Relaxed structures from a DFT study of the gas-phase oxidative addition MoCp(CO)(NO) + Si2H6 → Mo(SiH3)2Cp(CO)(NO)

They can include metastable forms and fragments. Learned potentials proposed many of the starting structures.

A free molecule (6 C, 11 H, 1 Mo, 1 N, 2 O and 2 Si atoms, singlet), relaxed in ωB97X-D3(BJ):
23
pbc="F F F"
Mo 0.225 0.185 -0.063
C -1.409 0.748 1.493
H -1.584 1.79 1.76
C -0.496 -0.141 2.124
H 0.157 0.094 2.963
C -0.58 -1.403 1.46
H -0.028 -2.304 1.727
C -1.55 -1.293 0.424
H -1.847 -2.086 -0.262
C -2.059 0.036 0.438
H -2.837 0.43 -0.214
C 0.75 -0.533 -1.851
O 1.029 -0.967 -2.875
N 1.431 1.497 0.049
O 2.196 2.364 0.169
Si 2.246 -1.283 0.212
H 2.623 -1.267 1.656
H 2.026 -2.715 -0.149
H 3.43 -0.821 -0.561
Si -0.754 1.655 -1.851
H 0.266 2.281 -2.735
H -1.739 0.974 -2.742
H -1.495 2.759 -1.173

The reactants' complex (6 C, 11 H, 1 Mo, 1 N, 2 O and 2 Si atoms, singlet), relaxed in ωB97X-D3(BJ):
23
pbc="F F F"
Mo 0.833 -0.398 0.229
C 0.621 0.986 2.121
H 0.683 0.581 3.13
C -0.562 1.11 1.335
H -1.569 0.825 1.639
C -0.202 1.692 0.084
H -0.888 1.961 -0.718
C 1.207 1.932 0.1
H 1.789 2.382 -0.703
C 1.707 1.494 1.357
H 2.747 1.538 1.68
C 2.652 -1.235 0.146
O 3.691 -1.709 0.103
N 0.163 -1.989 0.673
O -0.311 -3.012 0.97
Si -0.548 -0.784 -1.815
H -0.354 -2.103 -2.48
H 1.278 -0.674 -1.416
H -0.444 0.252 -2.885
Si -2.747 -0.733 -1.036
H -3.747 -1.155 -2.058
H -3.105 0.651 -0.61
H -2.895 -1.613 0.155
